Relaxed structures from a DFT study of these cases:
- tetrakis(dimethylamido)hafnium adsorbed on a full inhibitor layer of pivalic acid (bound by tBuCOOH → C5H9O2* + ½ H2; 3.4 per nm²) on bare Cu(111)
- the reaction Hf(NMe2)4 → C8H23HfN4* + H* (by C-H scission; Hf(NMe2)4 = tetrakis(dimethylamido)hafnium) at a full inhibitor layer of pivalic acid (bound by tBuCOOH → C5H9O2* + ½ H2; 3.4 per nm²) on bare Cu(111)
- the reaction [C5H9O2]* + Hf(NMe2)4 → NMe2* + [C5H9O2]Hf(NMe2)3* (Hf(NMe2)4 = tetrakis(dimethylamido)hafnium) at a full inhibitor layer of pivalic acid (bound by tBuCOOH → C5H9O2* + ½ H2; 3.4 per nm²) on bare Cu(111)
- the reaction Hf(NMe2)4 → Hf(NMe2)3* + NMe2* (Hf(NMe2)4 = tetrakis(dimethylamido)hafnium) at a full inhibitor layer of pivalic acid (bound by tBuCOOH → C5H9O2* + ½ H2; 3.4 per nm²) on bare Cu(111)
- tetrakis(dimethylamido)hafnium adsorbed on a full inhibitor layer of pivalic acid (bound by tBuCOOH → C5H9O2* + ½ H2; 3.4 per nm²), less one molecule per cell, on bare Cu(111)
- the reaction Hf(NMe2)4 → C8H23HfN4* + H* (by C-H scission; Hf(NMe2)4 = tetrakis(dimethylamido)hafnium) at a full inhibitor layer of pivalic acid (bound by tBuCOOH → C5H9O2* + ½ H2; 3.4 per nm²), less one molecule per cell, on bare Cu(111)
- the reaction [C5H9O2]* + Hf(NMe2)4 → NMe2* + [C5H9O2]Hf(NMe2)3* (Hf(NMe2)4 = tetrakis(dimethylamido)hafnium) at a full inhibitor layer of pivalic acid (bound by tBuCOOH → C5H9O2* + ½ H2; 3.4 per nm²), less one molecule per cell, on bare Cu(111)

They can include metastable forms and reference structures, such as a clean host or a free molecule. Learned potentials proposed many of the starting structures, and made any amorphous part.

A slab (C25Cu108H45O10), relaxed in r2SCAN+rVV10 with the first 54 atoms held:
188
Lattice="13.0813 0 0 -6.5407 11.3288 0 0 0 25" pbc="T T F"
Cu 2.907 0 6
Cu 7.267 0 6
Cu 11.628 0 6
Cu 0.727 1.259 6
Cu 5.087 1.259 6
Cu 9.448 1.259 6
Cu -1.454 2.518 6
Cu 2.907 2.518 6
Cu 7.267 2.518 6
Cu 0.727 3.776 6
Cu 5.087 3.776 6
Cu 9.448 3.776 6
Cu -1.454 5.035 6
Cu 2.907 5.035 6
Cu 7.267 5.035 6
Cu -3.634 6.294 6
Cu 0.727 6.294 6
Cu 5.087 6.294 6
Cu -1.454 7.553 6
Cu 2.907 7.553 6
Cu 7.267 7.553 6
Cu -3.634 8.811 6
Cu 0.727 8.811 6
Cu 5.087 8.811 6
Cu -5.814 10.07 6
Cu -1.453 10.07 6
Cu 2.907 10.07 6
Cu 1.454 0 8.056
Cu 5.814 0 8.056
Cu 10.174 0 8.056
Cu -0.727 1.259 8.056
Cu 3.634 1.259 8.056
Cu 7.994 1.259 8.056
Cu 1.454 2.518 8.056
Cu 5.814 2.518 8.056
Cu 10.174 2.518 8.056
Cu -0.727 3.776 8.056
Cu 3.634 3.776 8.056
Cu 7.994 3.776 8.056
Cu -2.907 5.035 8.056
Cu 1.454 5.035 8.056
Cu 5.814 5.035 8.056
Cu -0.727 6.294 8.056
Cu 3.634 6.294 8.056
Cu 7.994 6.294 8.056
Cu -2.907 7.553 8.056
Cu 1.454 7.553 8.056
Cu 5.814 7.553 8.056
Cu -5.087 8.811 8.056
Cu -0.727 8.811 8.056
Cu 3.634 8.811 8.056
Cu -2.907 10.07 8.056
Cu 1.454 10.07 8.056
Cu 5.814 10.07 8.056
Cu 2.148 1.243 10.085
Cu 6.56 1.238 10.14
Cu 10.906 1.233 10.096
Cu -0.001 2.502 10.075
Cu 4.369 2.52 10.093
Cu 8.693 2.511 10.099
Cu 6.518 3.749 10.133
Cu 2.178 3.764 10.078
Cu 10.888 3.761 10.07
Cu -0.016 5.013 10.074
Cu 8.698 5.032 10.076
Cu -2.2 6.289 10.076
Cu 2.18 6.276 10.074
Cu 6.522 6.3 10.134
Cu -0.02 7.537 10.068
Cu 4.367 7.52 10.096
Cu -2.198 8.806 10.136
Cu 2.169 8.794 10.075
Cu 6.549 8.796 10.141
Cu -4.378 10.041 10.108
Cu -0.003 10.07 10.114
Cu 4.367 10.078 10.11
Cu -2.167 11.296 10.09
Cu 2.154 11.315 10.112
Cu 4.386 5.02 10.171
Cu 8.703 7.559 10.155
Cu 6.525 11.312 10.152
Cu 2.929 0.027 12.029
Cu -1.473 2.563 12.05
Cu 5.072 1.236 12.077
Cu 0.721 1.275 12.148
Cu 9.448 1.259 12.076
Cu 2.893 2.519 12.075
Cu 0.731 3.807 12.106
Cu 9.456 3.781 12.094
Cu -1.46 5.031 12.104
Cu 2.865 5.016 12.114
Cu 7.284 5.016 12.087
Cu 0.716 6.249 12.095
Cu 9.461 6.252 12.117
Cu -1.469 7.469 12.109
Cu 2.877 7.526 12.084
Cu 0.728 8.728 12.059
Cu 5.039 8.805 12.086
Cu 2.888 10.026 12.087
Cu 7.286 2.507 12.195
Cu 7.268 7.503 12.229
Cu -3.619 8.791 12.227
Cu -1.436 10.076 12.18
Cu 7.237 10.051 12.177
Cu 5.058 3.743 12.266
Cu 5.043 6.282 12.256
Cu 0.751 11.316 12.267
Cu 5.016 11.305 12.254
O -0.084 2.104 13.838
O -0.538 9.108 13.818
O -5.453 10.535 14.049
O 7.186 2.507 14.142
O -3.492 9.455 14.113
O 11.429 0.561 14.224
O 5.185 3.511 14.248
O 5.041 6.65 14.214
O 7.141 7.43 14.191
O 0.858 10.788 14.265
H 3.866 1.096 14.551
H 2.149 1.57 14.579
C 12.077 1.578 14.565
H -2.126 4.004 14.589
H 0.991 7.058 14.566
H 2.49 8.017 14.564
C 0.35 9.682 14.558
C -4.333 10.273 14.582
C 6.214 3.01 14.778
C 6.04 7.195 14.767
H 9.716 2.783 14.965
C 2.971 1.171 15.178
C 1.642 7.692 15.177
H 5.94 9.761 15.32
C 10.583 3.32 15.36
H 4.318 9.069 15.41
H 0.117 3.905 15.605
C 11.689 2.356 15.824
C 0.856 8.878 15.764
H -1.887 10.466 15.824
C -3.936 11.134 15.785
H 8.225 4.234 15.888
C 5.275 9.15 15.928
H 3.178 1.889 15.969
H 2.034 7.084 15.995
H -1.046 7.83 15.959
H 2.554 10.201 16.049
H 6.784 5.225 16.066
H 0.554 0.331 16.215
H 10.267 3.922 16.214
C 5.868 7.753 16.186
H 8.066 1.696 16.311
C 6.407 3.108 16.295
H 7.92 8.451 16.307
C -0.229 3.194 16.357
C 7.3 4.347 16.448
H 4.018 6.653 16.449
H 10.325 0.808 16.494
C -2.733 10.551 16.504
H 4.449 4.027 16.553
C -0.292 8.296 16.595
C 1.768 9.731 16.639
H 6.497 0.98 16.66
H 0.617 2.576 16.654
C 7.118 1.864 16.82
C -5.1 11.326 16.75
C 11.118 1.434 16.901
C 7.211 7.876 16.9
H -2.954 9.555 16.892
H 5.102 9.657 16.881
C 4.888 6.944 17.033
C 5.105 3.321 17.061
H 7.656 6.899 17.088
H 1.204 10.519 17.137
H 4.575 2.378 17.191
H -0.567 3.754 17.233
H -0.769 9.063 17.202
H 11.885 0.785 17.325
H 0.115 7.54 17.27
H -5.346 10.406 17.276
H -2.451 11.194 17.343
H 5.349 6.041 17.431
H 2.232 9.104 17.404
H 1.709 0.751 17.495
H 7.537 4.511 17.502
H 10.703 2.04 17.711
H 7.3 1.968 17.893
H 4.558 7.55 17.881
H 7.064 8.369 17.865
H 5.33 3.704 18.06

A slab (C33Cu108H69HfN4O10), relaxed in r2SCAN+rVV10 with the first 54 atoms held:
225
Lattice="13.0813 0 0 -6.5407 11.3288 0 0 0 32.5" pbc="T T F"
Cu 2.907 0 6
Cu 7.267 0 6
Cu 11.628 0 6
Cu 0.727 1.259 6
Cu 5.087 1.259 6
Cu 9.448 1.259 6
Cu -1.454 2.518 6
Cu 2.907 2.518 6
Cu 7.267 2.518 6
Cu 0.727 3.776 6
Cu 5.087 3.776 6
Cu 9.448 3.776 6
Cu -1.454 5.035 6
Cu 2.907 5.035 6
Cu 7.267 5.035 6
Cu -3.634 6.294 6
Cu 0.727 6.294 6
Cu 5.087 6.294 6
Cu -1.454 7.553 6
Cu 2.907 7.553 6
Cu 7.267 7.553 6
Cu -3.634 8.811 6
Cu 0.727 8.811 6
Cu 5.087 8.811 6
Cu -5.814 10.07 6
Cu -1.453 10.07 6
Cu 2.907 10.07 6
Cu 1.454 0 8.056
Cu 5.814 0 8.056
Cu 10.174 0 8.056
Cu -0.727 1.259 8.056
Cu 3.634 1.259 8.056
Cu 7.994 1.259 8.056
Cu 1.454 2.518 8.056
Cu 5.814 2.518 8.056
Cu 10.174 2.518 8.056
Cu -0.727 3.776 8.056
Cu 3.634 3.776 8.056
Cu 7.994 3.776 8.056
Cu -2.907 5.035 8.056
Cu 1.454 5.035 8.056
Cu 5.814 5.035 8.056
Cu -0.727 6.294 8.056
Cu 3.634 6.294 8.056
Cu 7.994 6.294 8.056
Cu -2.907 7.553 8.056
Cu 1.454 7.553 8.056
Cu 5.814 7.553 8.056
Cu -5.087 8.811 8.056
Cu -0.727 8.811 8.056
Cu 3.634 8.811 8.056
Cu -2.907 10.07 8.056
Cu 1.454 10.07 8.056
Cu 5.814 10.07 8.056
Cu 0.008 0.004 10.105
Cu 2.148 1.227 10.121
Cu 6.522 1.23 10.106
Cu 10.915 1.274 10.094
Cu 4.355 2.495 10.083
Cu 8.729 2.508 10.056
Cu -2.154 3.764 10.141
Cu 2.157 3.773 10.088
Cu 6.529 3.77 10.054
Cu -0.026 5.001 10.142
Cu 4.319 5.021 10.102
Cu 8.727 5.029 10.071
Cu 2.175 6.284 10.127
Cu 6.526 6.283 10.068
Cu 4.333 7.533 10.095
Cu 8.724 7.533 10.074
Cu -0.024 7.564 10.117
Cu -2.178 8.783 10.104
Cu 2.156 8.775 10.145
Cu 6.541 8.794 10.057
Cu -4.35 10.063 10.084
Cu 0.018 10.069 10.145
Cu 4.347 10.061 10.055
Cu -2.2 11.326 10.115
Cu 2.149 11.319 10.102
Cu 0.006 2.495 10.231
Cu -2.155 6.272 10.183
Cu 2.899 2.464 12.027
Cu 7.287 2.551 12.016
Cu 0.676 6.323 12.048
Cu 5.104 8.794 12.043
Cu 5.061 1.245 12.15
Cu 9.445 1.261 12.064
Cu 5.108 3.774 12.07
Cu 9.403 3.779 12.069
Cu 7.249 5.035 12.099
Cu 5.112 6.263 12.102
Cu 9.382 6.278 12.12
Cu 7.25 7.52 12.108
Cu -3.682 8.763 12.09
Cu 7.243 10.007 12.062
Cu -1.469 10.057 12.071
Cu 2.929 10.085 12.068
Cu 5.073 11.294 12.059
Cu 0.745 3.757 12.224
Cu 2.956 5.016 12.193
Cu -1.508 7.559 12.243
Cu 2.959 7.558 12.23
Cu 0.736 8.828 12.223
Cu -3.657 11.263 12.171
Cu 7.269 0.032 12.265
Cu 0.703 1.175 12.334
Cu 11.594 2.478 12.256
Cu -1.521 5.006 12.332
N 1.854 4.446 13.728
H 1.102 6.423 13.966
O 5.241 1.66 14.083
H 3.093 2.747 14.115
H 5.567 8.961 14.065
H 2.919 9.845 14.086
O -3.691 11.168 14.127
O 7.294 0.773 14.199
O 11.377 2.504 14.231
H 7.547 3.826 14.188
O -1.415 7.772 14.214
O 0.594 8.768 14.204
O 0.825 0.761 14.38
O -1.854 4.732 14.376
O 3.398 7.416 14.387
C 1.229 5.488 14.537
C 6.386 1.555 14.608
C 2.435 3.461 14.633
C 1.869 0.217 14.83
C -0.422 8.292 14.788
C -1.823 3.579 14.887
H 0.25 5.201 14.915
H 3.793 11.196 14.86
H 8.776 2.818 14.963
C 3.275 10.251 15.043
H 1.664 2.875 15.14
C 7.871 3.397 15.147
C 5.6 9.291 15.114
H 6.006 10.303 15.118
H 5.319 4.092 15.189
H 3.054 3.969 15.382
H 1.894 5.759 15.364
C 3.761 7.807 15.49
H 6.281 8.609 15.63
H 2.375 10.456 15.623
C 6.742 2.542 15.729
C 4.2 9.253 15.731
H 8.087 4.24 15.799
H -3.424 9.476 15.8
H -1.552 10.293 15.972
H 4.087 0.755 16.11
C 5.586 3.478 16.054
H 0.172 10.5 16.226
H 11.63 1.312 16.348
C -0.466 8.441 16.314
C -4.478 11.299 16.343
H 9.918 1.701 16.436
H 4.702 2.933 16.374
H 0.318 3.226 16.403
C -1.857 3.432 16.435
H -5.052 9.211 16.408
H 10.026 5.26 16.508
O 3.906 6.978 16.495
H -2.529 7.754 16.466
H 1.675 8.622 16.469
C -4.154 9.815 16.53
C -0.702 9.935 16.548
H -1.323 6.524 16.747
C 3.241 0.845 16.785
H 7.952 1.064 16.777
H 2.934 1.891 16.8
C 10.905 1.985 16.798
H 1.079 6.997 16.83
H 5.885 4.142 16.869
H -0.237 4.831 16.873
H 6.758 6.274 16.868
C -1.558 7.572 16.916
C 0.872 8.063 16.941
H 6.527 11.079 16.938
C 7.177 1.8 16.993
C -0.45 3.766 16.951
H 0.618 1.384 17.127
C 10.235 4.386 17.123
C 0.866 0.33 17.204
C 4.283 9.59 17.214
H 9.3 3.877 17.341
H 4.471 10.656 17.348
H 6.327 1.282 17.444
H -3.761 9.64 17.536
H 7.98 7.289 17.644
H -0.887 10.129 17.608
H 7.565 2.51 17.728
H 2.436 3.647 17.746
H 5.122 9.07 17.7
H 3.348 9.361 17.73
H 3.548 0.572 17.799
C 7.256 6.483 17.821
H 10.921 1.861 17.887
H -0.388 3.484 18.006
H 1.941 5.31 18.04
H -1.622 7.744 17.995
H 0.859 8.301 18.01
H -2.433 4.731 18.074
H 7.824 5.586 18.103
H 1.105 0.114 18.251
C 2.461 4.454 18.489
Hf 4.326 6.705 18.471
H 4.586 2.841 18.79
N 6.294 6.85 18.849
N 3.815 4.806 18.866
H 1.864 4.13 19.355
C 4.531 3.705 19.467
H 5.551 4.006 19.713
N 3.356 7.754 19.924
H 7.577 8.15 19.913
H 4.701 9.382 19.89
C 6.945 7.264 20.075
H 3.013 9.842 20.148
H 1.875 6.318 20.338
H 4.04 3.368 20.392
C 3.769 9.073 20.368
H 7.593 6.469 20.469
H 1.341 7.996 20.527
C 2.191 7.31 20.663
H 6.206 7.506 20.84
H 3.94 9.082 21.454
H 2.397 7.259 21.742

A slab (C33Cu108H69HfN4O10), relaxed in r2SCAN+rVV10 with the first 54 atoms held:
225
Lattice="13.0813 0 0 -6.5407 11.3288 0 0 0 32.5" pbc="T T F"
Cu 2.907 0 6
Cu 7.267 0 6
Cu 11.628 0 6
Cu 0.727 1.259 6
Cu 5.087 1.259 6
Cu 9.448 1.259 6
Cu -1.454 2.518 6
Cu 2.907 2.518 6
Cu 7.267 2.518 6
Cu 0.727 3.776 6
Cu 5.087 3.776 6
Cu 9.448 3.776 6
Cu -1.454 5.035 6
Cu 2.907 5.035 6
Cu 7.267 5.035 6
Cu -3.634 6.294 6
Cu 0.727 6.294 6
Cu 5.087 6.294 6
Cu -1.454 7.553 6
Cu 2.907 7.553 6
Cu 7.267 7.553 6
Cu -3.634 8.811 6
Cu 0.727 8.811 6
Cu 5.087 8.811 6
Cu -5.814 10.07 6
Cu -1.453 10.07 6
Cu 2.907 10.07 6
Cu 1.454 0 8.056
Cu 5.814 0 8.056
Cu 10.174 0 8.056
Cu -0.727 1.259 8.056
Cu 3.634 1.259 8.056
Cu 7.994 1.259 8.056
Cu 1.454 2.518 8.056
Cu 5.814 2.518 8.056
Cu 10.174 2.518 8.056
Cu -0.727 3.776 8.056
Cu 3.634 3.776 8.056
Cu 7.994 3.776 8.056
Cu -2.907 5.035 8.056
Cu 1.454 5.035 8.056
Cu 5.814 5.035 8.056
Cu -0.727 6.294 8.056
Cu 3.634 6.294 8.056
Cu 7.994 6.294 8.056
Cu -2.907 7.553 8.056
Cu 1.454 7.553 8.056
Cu 5.814 7.553 8.056
Cu -5.087 8.811 8.056
Cu -0.727 8.811 8.056
Cu 3.634 8.811 8.056
Cu -2.907 10.07 8.056
Cu 1.454 10.07 8.056
Cu 5.814 10.07 8.056
Cu 2.146 1.219 10.116
Cu 6.521 1.223 10.104
Cu 10.912 1.266 10.095
Cu 4.354 2.488 10.08
Cu 8.727 2.499 10.056
Cu -2.157 3.757 10.136
Cu 2.155 3.765 10.087
Cu 6.527 3.763 10.054
Cu -0.029 4.993 10.137
Cu 4.318 5.015 10.1
Cu 8.724 5.021 10.069
Cu 2.173 6.276 10.12
Cu 6.524 6.276 10.067
Cu 4.333 7.527 10.093
Cu 8.72 7.525 10.072
Cu -0.027 7.558 10.113
Cu -2.183 8.776 10.102
Cu 2.153 8.769 10.14
Cu 6.538 8.786 10.057
Cu -4.354 10.055 10.081
Cu 0.014 10.062 10.139
Cu 4.345 10.053 10.057
Cu -6.536 11.324 10.103
Cu -2.202 11.319 10.11
Cu 2.147 11.311 10.101
Cu 0.004 2.488 10.221
Cu -2.158 6.265 10.176
Cu 2.9 2.451 12.025
Cu 7.284 2.543 12.018
Cu 0.676 6.316 12.041
Cu 5.103 8.784 12.049
Cu 5.06 1.234 12.146
Cu 9.442 1.252 12.067
Cu 5.105 3.765 12.069
Cu 9.402 3.772 12.068
Cu 7.246 5.026 12.098
Cu 5.108 6.254 12.101
Cu 9.379 6.27 12.115
Cu 7.248 7.511 12.106
Cu -3.685 8.754 12.088
Cu -1.472 10.048 12.069
Cu 7.24 9.998 12.064
Cu 2.927 10.075 12.07
Cu 5.07 11.285 12.062
Cu 0.744 3.749 12.217
Cu 2.953 5.005 12.188
Cu 2.955 7.546 12.218
Cu -1.51 7.551 12.24
Cu 0.733 8.818 12.22
Cu -3.66 11.254 12.165
Cu 7.266 0.021 12.256
Cu 0.701 1.167 12.325
Cu 11.592 2.471 12.251
Cu -1.52 4.998 12.321
N 1.85 4.435 13.723
H 1.115 6.42 13.956
O 5.239 1.638 14.083
H 3.084 2.733 14.111
H 5.572 8.924 14.084
H 2.938 9.821 14.08
O -3.696 11.156 14.12
O 7.293 0.754 14.193
O 11.387 2.504 14.23
H 7.557 3.793 14.17
O -1.421 7.768 14.212
O 0.59 8.761 14.2
O 0.82 0.751 14.375
O -1.856 4.732 14.367
O 3.403 7.397 14.399
C 1.228 5.481 14.527
C 6.385 1.535 14.604
C 2.429 3.451 14.629
C 1.865 0.205 14.824
C -0.426 8.287 14.785
C -1.823 3.58 14.881
H 0.243 5.205 14.896
H 3.805 11.176 14.856
H 8.783 2.797 14.961
C 3.283 10.233 15.039
H 1.658 2.869 15.141
C 7.876 3.376 15.136
C 5.602 9.266 15.129
H 6.008 10.278 15.124
H 5.327 4.078 15.176
H 3.052 3.959 15.374
H 1.888 5.746 15.36
C 3.759 7.79 15.504
H 2.378 10.444 15.608
C 6.745 2.525 15.72
H 6.279 8.59 15.657
C 4.199 9.236 15.74
H 8.088 4.226 15.78
H -3.404 9.476 15.801
C 5.59 3.463 16.041
H -1.539 10.299 15.973
H 4.081 0.749 16.095
H 0.187 10.49 16.227
C -0.467 8.436 16.311
C -4.48 11.286 16.336
H 11.634 1.32 16.357
H 9.922 1.704 16.444
H 4.705 2.92 16.357
H 0.317 3.232 16.413
C -1.859 3.441 16.43
H -5.037 9.192 16.383
H 10.019 5.266 16.493
O 3.896 6.965 16.512
H -2.532 7.75 16.464
H 1.674 8.607 16.463
C -4.147 9.805 16.522
C -0.691 9.931 16.547
C 3.238 0.835 16.774
H 7.958 1.053 16.773
H 2.927 1.88 16.791
C 10.908 1.995 16.802
H -0.24 4.845 16.849
H -1.325 6.524 16.759
H 1.073 6.984 16.814
C -0.454 3.782 16.948
H 5.886 4.127 16.858
H 6.721 6.212 16.947
C -1.561 7.573 16.918
C 0.87 8.049 16.934
H 6.532 11.05 16.949
C 7.182 1.788 16.986
H 0.605 1.365 17.108
C 10.228 4.394 17.111
C 0.865 0.315 17.2
C 4.27 9.583 17.223
H 9.292 3.885 17.327
H 6.333 1.269 17.439
H 4.46 10.649 17.351
H -3.767 9.63 17.533
H -0.875 10.125 17.608
H 7.569 2.5 17.72
H 2.475 3.625 17.692
H 7.921 7.296 17.658
H 5.099 9.062 17.723
H 3.326 9.362 17.727
H 3.551 0.562 17.786
H 10.927 1.883 17.891
C 7.217 6.485 17.885
H -0.397 3.522 18.009
H 1.952 5.271 18.03
H -1.628 7.755 17.995
H 0.861 8.279 18.004
H -2.445 4.743 18.063
H 1.114 0.119 18.248
H 7.809 5.618 18.212
C 2.483 4.409 18.458
Hf 4.292 6.686 18.492
H 4.62 2.815 18.764
N 3.828 4.77 18.858
N 6.251 6.886 18.896
H 1.883 4.052 19.309
C 4.552 3.67 19.45
H 5.566 3.98 19.706
N 3.253 7.682 19.932
H 7.498 8.287 19.869
H 4.483 9.401 19.901
C 6.893 7.395 20.089
H 2.763 9.738 20.151
H 1.86 6.158 20.345
H 4.06 3.317 20.368
C 3.573 9.026 20.374
H 7.566 6.646 20.53
H 1.215 7.802 20.495
C 2.104 7.174 20.657
H 6.149 7.662 20.842
H 3.736 9.05 21.461
H 2.293 7.155 21.741

A slab (C28Cu108H60HfN4O8), relaxed in r2SCAN+rVV10 with the first 54 atoms held:
209
Lattice="13.0813 0 0 -6.5407 11.3288 0 0 0 27.5" pbc="T T F"
Cu 2.907 0 6
Cu 7.267 0 6
Cu 11.628 0 6
Cu 0.727 1.259 6
Cu 5.087 1.259 6
Cu 9.448 1.259 6
Cu -1.454 2.518 6
Cu 2.907 2.518 6
Cu 7.267 2.518 6
Cu 0.727 3.776 6
Cu 5.087 3.776 6
Cu 9.448 3.776 6
Cu -1.454 5.035 6
Cu 2.907 5.035 6
Cu 7.267 5.035 6
Cu -3.634 6.294 6
Cu 0.727 6.294 6
Cu 5.087 6.294 6
Cu -1.454 7.553 6
Cu 2.907 7.553 6
Cu 7.267 7.553 6
Cu -3.634 8.811 6
Cu 0.727 8.811 6
Cu 5.087 8.811 6
Cu -5.814 10.07 6
Cu -1.453 10.07 6
Cu 2.907 10.07 6
Cu 1.454 0 8.055
Cu 5.814 0 8.055
Cu 10.174 0 8.055
Cu -0.727 1.259 8.055
Cu 3.634 1.259 8.055
Cu 7.994 1.259 8.055
Cu 1.454 2.518 8.055
Cu 5.814 2.518 8.055
Cu 10.174 2.518 8.055
Cu -0.727 3.776 8.055
Cu 3.634 3.776 8.055
Cu 7.994 3.776 8.055
Cu -2.907 5.035 8.055
Cu 1.454 5.035 8.055
Cu 5.814 5.035 8.055
Cu -0.727 6.294 8.055
Cu 3.634 6.294 8.055
Cu 7.994 6.294 8.055
Cu -2.907 7.553 8.055
Cu 1.454 7.553 8.055
Cu 5.814 7.553 8.055
Cu -5.087 8.811 8.055
Cu -0.727 8.811 8.055
Cu 3.634 8.811 8.055
Cu -2.907 10.07 8.055
Cu 1.454 10.07 8.055
Cu 5.814 10.07 8.055
Cu 2.166 1.25 10.057
Cu 6.555 1.26 10.107
Cu 10.898 1.279 10.11
Cu -0.035 2.529 10.136
Cu 4.353 2.517 10.092
Cu 6.519 3.736 10.144
Cu 2.136 3.764 10.1
Cu -0.024 5.004 10.126
Cu 4.362 4.997 10.091
Cu 8.725 5.003 10.098
Cu -2.167 6.285 10.117
Cu 2.189 6.304 10.1
Cu 6.532 6.269 10.057
Cu -0.024 7.548 10.1
Cu -4.358 7.55 10.085
Cu -2.196 8.789 10.104
Cu 2.189 8.773 10.118
Cu 6.504 8.793 10.103
Cu -4.355 10.037 10.078
Cu 4.361 10.034 10.111
Cu 0.01 10.056 10.058
Cu -2.184 11.318 10.057
Cu 2.195 11.312 10.077
Cu 6.525 11.323 10.053
Cu 8.694 2.532 10.19
Cu 10.879 3.755 10.192
Cu 4.336 7.56 10.182
Cu 2.897 5.017 12.043
Cu 0.729 6.303 12.05
Cu 7.256 7.502 12.049
Cu -5.813 10.079 12.03
Cu -1.424 10.101 12.034
Cu 0.738 1.212 12.054
Cu 5.062 1.213 12.069
Cu 9.44 1.214 12.101
Cu 2.878 2.468 12.077
Cu 7.236 5.019 12.083
Cu 5.097 6.252 12.065
Cu 9.409 6.294 12.06
Cu 0.756 8.832 12.092
Cu 2.928 10.027 12.145
Cu -3.636 11.326 12.065
Cu 0.747 11.288 12.089
Cu 5.076 11.294 12.055
Cu 5.036 3.732 12.226
Cu 0.733 3.769 12.229
Cu -1.47 5.053 12.163
Cu -1.453 7.59 12.189
Cu -3.677 8.801 12.182
Cu 7.222 2.457 12.292
Cu 11.627 2.454 12.29
Cu 9.398 3.768 12.295
Cu 2.898 7.543 12.401
Cu 5.13 8.791 12.37
H 2.785 4.928 14.116
O -1.72 5.334 14.071
O -1.324 8.375 14.065
H -5.61 10.126 14.122
H 10.006 0.321 14.153
O 4.861 3.363 14.211
O 0.716 3.624 14.225
H 7.591 7.708 14.232
O -3.451 9.044 14.174
O -1.045 2.243 14.291
O 6.871 2.381 14.278
O 9.386 4.295 14.262
H 0.688 6.174 14.252
H 4.33 5.755 14.409
N 5.805 8.848 14.445
N 2.635 7.029 14.461
H 5.933 10.96 14.482
H 5.517 0.033 14.556
H 6.144 6.766 14.638
C -2.273 8.993 14.629
H 3.752 0.184 14.664
C -2.719 4.941 14.736
C 3.275 5.741 14.688
H 0.725 7.898 14.677
C 6.535 10.077 14.711
C -0.02 2.775 14.804
C 5.857 2.888 14.832
C 1.229 6.948 14.828
C 6.651 7.715 14.811
H 8.412 0.619 14.88
H 1.499 0.695 14.931
C 9.455 0.363 15.106
Hf 3.793 8.703 15.063
C -1.885 11.276 15.227
H 2.499 2.104 15.264
H 9.895 1.197 15.669
C 1.75 1.436 15.692
H 7.282 4.659 15.749
H 3.206 5.437 15.737
H 0.22 9.733 15.776
C -1.951 9.87 15.841
H 6.858 10.131 15.761
N 3.038 10.436 15.826
H 1.116 6.655 15.88
H -3.539 7.298 15.869
H 6.938 7.774 15.868
H 4.77 0.685 16.017
C 0.517 2.234 16.148
H 8.319 6.074 16.146
H -1.176 6.794 16.061
H 12.079 0.657 16.235
C -2.726 5.316 16.224
H 5.67 5.266 16.188
C 5.909 3.109 16.357
C 6.448 4.544 16.442
H -0.57 5.183 16.367
C 9.306 6.404 16.443
H -4.04 9.906 16.449
H 2.186 0.916 16.547
H 7.841 2.139 16.537
H 3.808 3.627 16.486
C -0.601 9.561 16.476
H 1.556 4.101 16.558
C -1.368 5.877 16.613
H 10.712 3.268 16.817
H 9.017 3.725 16.822
H -0.54 8.535 16.84
C -0.459 1.327 16.896
N 4.163 7.906 16.91
C -3.053 9.808 16.899
H 6.49 1.129 17.021
C 6.876 2.148 17.035
C 10.019 4.077 17.046
C 4.553 3.074 17.053
C 1.001 3.333 17.097
H 5.705 9.335 17.144
H 4.18 2.061 17.204
H 2.539 6.598 17.234
C 2.621 10.632 17.206
H -0.458 10.223 17.333
H 1.622 11.073 17.257
H 11.888 1.908 17.455
H 6.798 4.758 17.456
H -3.809 6.67 17.504
H -3.015 8.869 17.452
H 0.093 0.726 17.625
H 0.171 3.8 17.626
H -2.911 10.622 17.616
H -1.342 6.089 17.686
C 3.413 6.995 17.746
C 5.194 8.55 17.706
H 3.303 11.324 17.725
H 1.664 2.892 17.846
H 2.602 9.689 17.751
H 4.649 3.536 18.039
H 7.018 2.441 18.079
H 10.084 4.304 18.113
H 4.026 6.144 18.08
H 5.953 7.831 18.05
H 4.764 9.025 18.601
H 3.054 7.505 18.655
